Relaxed surfaces of CoFe3 (P4/mmm)

Miller indices refer to the conventional cell with roughly a = 2.8 Å, c = 5.7 Å. A slab's termination, or an adsorbate's site, needn't be the most stable one. Unless it was free, the lattice is the bulk crystal's, which may come from another functional.

A (102) slab (5 Co and 15 Fe atoms, net moment 50.9 μB), relaxed in r2SCAN:
20
Lattice="2.8338 0 0 0 8.0598 0 0 0 22.2388" pbc="T T F"
Fe 0 2.032 7.07
Fe 1.417 4.084 7.122
Fe 1.417 8.036 7.093
Co 0 6.064 7.156
Fe 0 0.052 9.097
Fe 1.417 2.081 9.111
Co 0 4.067 9.103
Fe 1.417 6.068 9.083
Fe 1.417 0.089 11.134
Co 0 2.082 11.119
Fe 1.417 4.075 11.104
Fe 0 6.112 11.119
Co 0 0.096 13.136
Fe 1.417 2.083 13.128
Fe 0 4.112 13.142
Fe 1.417 6.155 13.156
Fe 1.417 0.08 15.117
Fe 1.417 4.187 15.146
Co 0 6.16 15.082
Fe 0 2.132 15.169

A (102) slab with H added as an adsorbate (15 Co, 45 Fe and 1 H atoms, net moment 152.2 μB), relaxed in r2SCAN with the first 36 atoms held:
61
Lattice="8.5013 0 0 -2.8338 8.0598 0 0 0 22.2388" pbc="T T F"
Fe 0 2.032 5.82
Fe 2.834 2.032 5.82
Fe 5.668 2.032 5.82
Fe -1.417 8.036 5.843
Fe 1.417 8.036 5.843
Fe 4.251 8.036 5.843
Fe -1.417 4.084 5.872
Fe 1.417 4.084 5.872
Fe 4.251 4.084 5.872
Co 0 6.064 5.906
Co 2.834 6.064 5.906
Co 5.668 6.064 5.906
Fe 0 0.052 7.847
Fe 2.834 0.052 7.847
Fe 5.668 0.052 7.847
Fe -1.417 6.068 7.833
Fe 1.417 6.068 7.833
Fe 4.251 6.068 7.833
Fe 1.417 2.081 7.861
Fe 4.251 2.081 7.861
Fe 7.084 2.081 7.861
Co 0 4.067 7.853
Co 2.834 4.067 7.853
Co 5.668 4.067 7.853
Fe 1.417 0.089 9.884
Fe 4.251 0.089 9.884
Fe 7.084 0.089 9.884
Co 0 2.082 9.869
Co 2.834 2.082 9.869
Co 5.668 2.082 9.869
Fe -1.417 4.075 9.854
Fe 1.417 4.075 9.854
Fe 4.251 4.075 9.854
Fe 0 6.112 9.869
Fe 2.834 6.112 9.869
Fe 5.668 6.112 9.869
Co 0.001 0.098 11.884
Co 2.831 0.097 11.885
Co 5.668 0.1 11.881
Fe 1.416 2.083 11.866
Fe 4.245 2.084 11.882
Fe 7.089 2.086 11.883
Fe 0 4.114 11.89
Fe 2.833 4.113 11.89
Fe 5.668 4.111 11.887
Fe -1.418 6.162 11.907
Fe 1.417 6.158 11.903
Fe 4.252 6.157 11.904
Co -0.004 6.163 13.824
Co 2.836 6.161 13.825
Co 5.669 6.162 13.825
Fe 1.414 0.088 13.889
Fe 4.257 0.078 13.863
Fe 7.079 0.078 13.86
Fe -0.007 2.124 13.935
Fe 2.839 2.121 13.934
Fe 5.666 2.138 13.914
Fe -1.417 4.183 13.89
Fe 1.418 4.199 13.885
Fe 4.247 4.181 13.889
H 1.414 1.595 14.899

A (102) slab with H added as an adsorbate (15 Co, 45 Fe and 1 H atoms, net moment 152.2 μB), relaxed in r2SCAN with the first 36 atoms held:
61
Lattice="8.5013 0 0 -2.8338 8.0598 0 0 0 22.2388" pbc="T T F"
Fe 0 2.032 5.82
Fe 2.834 2.032 5.82
Fe 5.668 2.032 5.82
Fe -1.417 8.036 5.843
Fe 1.417 8.036 5.843
Fe 4.251 8.036 5.843
Fe -1.417 4.084 5.872
Fe 1.417 4.084 5.872
Fe 4.251 4.084 5.872
Co 0 6.064 5.906
Co 2.834 6.064 5.906
Co 5.668 6.064 5.906
Fe 0 0.052 7.847
Fe 2.834 0.052 7.847
Fe 5.668 0.052 7.847
Fe -1.417 6.068 7.833
Fe 1.417 6.068 7.833
Fe 4.251 6.068 7.833
Fe 1.417 2.081 7.861
Fe 4.251 2.081 7.861
Fe 7.084 2.081 7.861
Co 0 4.067 7.853
Co 2.834 4.067 7.853
Co 5.668 4.067 7.853
Fe 1.417 0.089 9.884
Fe 4.251 0.089 9.884
Fe 7.084 0.089 9.884
Co 0 2.082 9.869
Co 2.834 2.082 9.869
Co 5.668 2.082 9.869
Fe -1.417 4.075 9.854
Fe 1.417 4.075 9.854
Fe 4.251 4.075 9.854
Fe 0 6.112 9.869
Fe 2.834 6.112 9.869
Fe 5.668 6.112 9.869
Co -0.002 0.1 11.885
Co 2.833 0.099 11.884
Co 5.669 0.099 11.882
Fe 1.417 2.083 11.875
Fe 4.25 2.09 11.874
Fe 7.083 2.084 11.873
Fe 0 4.118 11.881
Fe 2.827 4.114 11.895
Fe 5.674 4.116 11.897
Fe -1.415 6.16 11.908
Fe 1.417 6.159 11.908
Fe 4.25 6.156 11.904
Co 0.002 6.197 13.835
Co 2.829 6.157 13.826
Co 5.669 6.157 13.828
Fe 1.402 0.088 13.864
Fe 4.261 0.089 13.86
Fe 7.087 0.082 13.862
Fe -0.004 2.139 13.908
Fe 2.843 2.13 13.916
Fe 5.662 2.132 13.913
Fe -1.414 4.182 13.917
Fe 1.414 4.178 13.913
Fe 4.246 4.189 13.892
H -0.001 3.629 14.9

A (102) slab with H added as an adsorbate (15 Co, 45 Fe and 1 H atoms, net moment 152.3 μB), relaxed in r2SCAN with the first 36 atoms held:
61
Lattice="8.5013 0 0 -2.8338 8.0598 0 0 0 22.2388" pbc="T T F"
Fe 0 2.032 5.82
Fe 2.834 2.032 5.82
Fe 5.668 2.032 5.82
Fe -1.417 8.036 5.843
Fe 1.417 8.036 5.843
Fe 4.251 8.036 5.843
Fe -1.417 4.084 5.872
Fe 1.417 4.084 5.872
Fe 4.251 4.084 5.872
Co 0 6.064 5.906
Co 2.834 6.064 5.906
Co 5.668 6.064 5.906
Fe 0 0.052 7.847
Fe 2.834 0.052 7.847
Fe 5.668 0.052 7.847
Fe -1.417 6.068 7.833
Fe 1.417 6.068 7.833
Fe 4.251 6.068 7.833
Fe 1.417 2.081 7.861
Fe 4.251 2.081 7.861
Fe 7.084 2.081 7.861
Co 0 4.067 7.853
Co 2.834 4.067 7.853
Co 5.668 4.067 7.853
Fe 1.417 0.089 9.884
Fe 4.251 0.089 9.884
Fe 7.084 0.089 9.884
Co 0 2.082 9.869
Co 2.834 2.082 9.869
Co 5.668 2.082 9.869
Fe -1.417 4.075 9.854
Fe 1.417 4.075 9.854
Fe 4.251 4.075 9.854
Fe 0 6.112 9.869
Fe 2.834 6.112 9.869
Fe 5.668 6.112 9.869
Co -0.001 0.096 11.881
Co 2.835 0.094 11.886
Co 5.667 0.098 11.881
Fe 1.416 2.084 11.876
Fe 4.25 2.087 11.872
Fe 7.085 2.083 11.877
Fe 0 4.113 11.885
Fe 2.828 4.111 11.894
Fe 5.673 4.113 11.893
Fe -1.415 6.159 11.906
Fe 1.416 6.158 11.906
Fe 4.251 6.155 11.905
Co 2.838 6.167 13.825
Co 5.663 6.17 13.828
Fe 1.423 0.083 13.854
Fe 4.251 0.083 13.854
Fe 7.078 0.084 13.861
Fe -0.001 2.115 13.904
Fe 2.834 2.137 13.914
Fe 5.668 2.138 13.909
Fe -1.429 4.187 13.912
Fe 1.426 4.187 13.914
Fe 4.252 4.188 13.896
Co 0.001 6.153 13.863
H 0 4.752 14.894

A (102) slab with N added as an adsorbate (15 Co, 45 Fe and 1 N atoms, net moment 152 μB), relaxed in r2SCAN with the first 36 atoms held:
61
Lattice="8.5013 0 0 -2.8338 8.0598 0 0 0 22.2388" pbc="T T F"
Fe 0 2.032 5.82
Fe 2.834 2.032 5.82
Fe 5.668 2.032 5.82
Fe -1.417 8.036 5.843
Fe 1.417 8.036 5.843
Fe 4.251 8.036 5.843
Fe -1.417 4.084 5.872
Fe 1.417 4.084 5.872
Fe 4.251 4.084 5.872
Co 0 6.064 5.906
Co 2.834 6.064 5.906
Co 5.668 6.064 5.906
Fe 0 0.052 7.847
Fe 2.834 0.052 7.847
Fe 5.668 0.052 7.847
Fe -1.417 6.068 7.833
Fe 1.417 6.068 7.833
Fe 4.251 6.068 7.833
Fe 1.417 2.081 7.861
Fe 4.251 2.081 7.861
Fe 7.084 2.081 7.861
Co 0 4.067 7.853
Co 2.834 4.067 7.853
Co 5.668 4.067 7.853
Fe 1.417 0.089 9.884
Fe 4.251 0.089 9.884
Fe 7.084 0.089 9.884
Co 0 2.082 9.869
Co 2.834 2.082 9.869
Co 5.668 2.082 9.869
Fe -1.417 4.075 9.854
Fe 1.417 4.075 9.854
Fe 4.251 4.075 9.854
Fe 0 6.112 9.869
Fe 2.834 6.112 9.869
Fe 5.668 6.112 9.869
Co 0 0.1 11.865
Co 2.859 0.1 11.859
Co 5.641 0.097 11.859
Fe 1.414 2.074 11.891
Fe 4.254 2.1 11.862
Fe 7.083 2.073 11.886
Fe -0.009 4.097 11.898
Fe 2.835 4.113 11.899
Fe 5.676 4.13 11.893
Fe 1.413 6.139 11.898
Fe -1.417 6.171 11.927
Fe 4.256 6.174 11.929
Fe 4.249 0.089 13.846
Co 0.03 6.137 13.826
Co 2.783 6.118 13.828
Fe 1.622 0.111 13.88
Fe 6.877 0.079 13.879
Fe 2.893 2.186 13.906
Fe 5.636 2.173 13.91
Fe 1.373 4.13 13.895
Fe -1.417 4.191 13.896
Fe 4.295 4.249 13.886
Co 5.689 6.285 13.909
Fe -0.027 2.038 13.988
N -0.002 0.158 14.673

A (102) slab with N added as an adsorbate (15 Co, 45 Fe and 1 N atoms, net moment 152.1 μB), relaxed in r2SCAN with the first 36 atoms held:
61
Lattice="8.5013 0 0 -2.8338 8.0598 0 0 0 22.2388" pbc="T T F"
Fe 0 2.032 5.82
Fe 2.834 2.032 5.82
Fe 5.668 2.032 5.82
Fe -1.417 8.036 5.843
Fe 1.417 8.036 5.843
Fe 4.251 8.036 5.843
Fe -1.417 4.084 5.872
Fe 1.417 4.084 5.872
Fe 4.251 4.084 5.872
Co 0 6.064 5.906
Co 2.834 6.064 5.906
Co 5.668 6.064 5.906
Fe 0 0.052 7.847
Fe 2.834 0.052 7.847
Fe 5.668 0.052 7.847
Fe -1.417 6.068 7.833
Fe 1.417 6.068 7.833
Fe 4.251 6.068 7.833
Fe 1.417 2.081 7.861
Fe 4.251 2.081 7.861
Fe 7.084 2.081 7.861
Co 0 4.067 7.853
Co 2.834 4.067 7.853
Co 5.668 4.067 7.853
Fe 1.417 0.089 9.884
Fe 4.251 0.089 9.884
Fe 7.084 0.089 9.884
Co 0 2.082 9.869
Co 2.834 2.082 9.869
Co 5.668 2.082 9.869
Fe -1.417 4.075 9.854
Fe 1.417 4.075 9.854
Fe 4.251 4.075 9.854
Fe 0 6.112 9.869
Fe 2.834 6.112 9.869
Fe 5.668 6.112 9.869
Co 0.006 0.116 11.886
Co 2.827 0.075 11.886
Co 5.667 0.099 11.887
Fe 1.429 2.084 11.884
Fe 4.247 2.063 11.86
Fe 7.075 2.087 11.892
Fe 0 4.113 11.949
Fe 2.864 4.112 11.864
Fe 5.638 4.111 11.864
Fe -1.429 6.148 11.908
Fe 1.428 6.146 11.915
Fe 4.253 6.174 11.888
Co 2.913 6.229 13.824
Co 5.617 6.205 13.813
Fe 1.414 0.064 13.868
Fe 7.134 0.145 13.878
Fe 2.886 2.069 13.916
Fe 5.579 2.054 13.92
Fe 0.033 2.21 13.92
Fe 1.748 4.197 13.943
Fe 4.251 4.182 13.907
Fe 6.756 4.152 13.943
Co -0.027 6.056 13.855
Fe 1.37 8.058 13.862
N 0.003 4.132 14.352

A (102) slab (15 Co and 45 Fe atoms, net moment 152.1 μB), relaxed in r2SCAN with the first 36 atoms held:
60
Lattice="8.5013 0 0 -2.8338 8.0598 0 0 0 22.2388" pbc="T T F"
Fe 0 2.032 5.82
Fe 2.834 2.032 5.82
Fe 5.668 2.032 5.82
Fe -1.417 8.036 5.843
Fe 1.417 8.036 5.843
Fe 4.251 8.036 5.843
Fe -1.417 4.084 5.872
Fe 1.417 4.084 5.872
Fe 4.251 4.084 5.872
Co 0 6.064 5.906
Co 2.834 6.064 5.906
Co 5.668 6.064 5.906
Fe 0 0.052 7.847
Fe 2.834 0.052 7.847
Fe 5.668 0.052 7.847
Fe -1.417 6.068 7.833
Fe 1.417 6.068 7.833
Fe 4.251 6.068 7.833
Fe 1.417 2.081 7.861
Fe 4.251 2.081 7.861
Fe 7.084 2.081 7.861
Co 0 4.067 7.853
Co 2.834 4.067 7.853
Co 5.668 4.067 7.853
Fe 1.417 0.089 9.884
Fe 4.251 0.089 9.884
Fe 7.084 0.089 9.884
Co 0 2.082 9.869
Co 2.834 2.082 9.869
Co 5.668 2.082 9.869
Fe -1.417 4.075 9.854
Fe 1.417 4.075 9.854
Fe 4.251 4.075 9.854
Fe 0 6.112 9.869
Fe 2.834 6.112 9.869
Fe 5.668 6.112 9.869
Co 0 0.098 11.882
Co 2.833 0.097 11.883
Co 5.667 0.099 11.884
Fe 1.417 2.085 11.878
Fe 4.25 2.083 11.879
Fe 7.084 2.084 11.878
Fe 0 4.113 11.888
Fe 2.835 4.113 11.889
Fe 5.667 4.113 11.889
Fe -1.417 6.156 11.903
Fe 1.418 6.157 11.903
Fe 4.251 6.158 11.904
Co -0.001 6.16 13.828
Co 2.834 6.166 13.829
Co 5.669 6.163 13.825
Fe 1.416 0.082 13.862
Fe 4.247 0.079 13.864
Fe 7.087 0.083 13.862
Fe 0.001 2.134 13.914
Fe 2.832 2.133 13.916
Fe 5.666 2.132 13.916
Fe -1.419 4.187 13.888
Fe 1.418 4.191 13.887
Fe 4.252 4.188 13.889
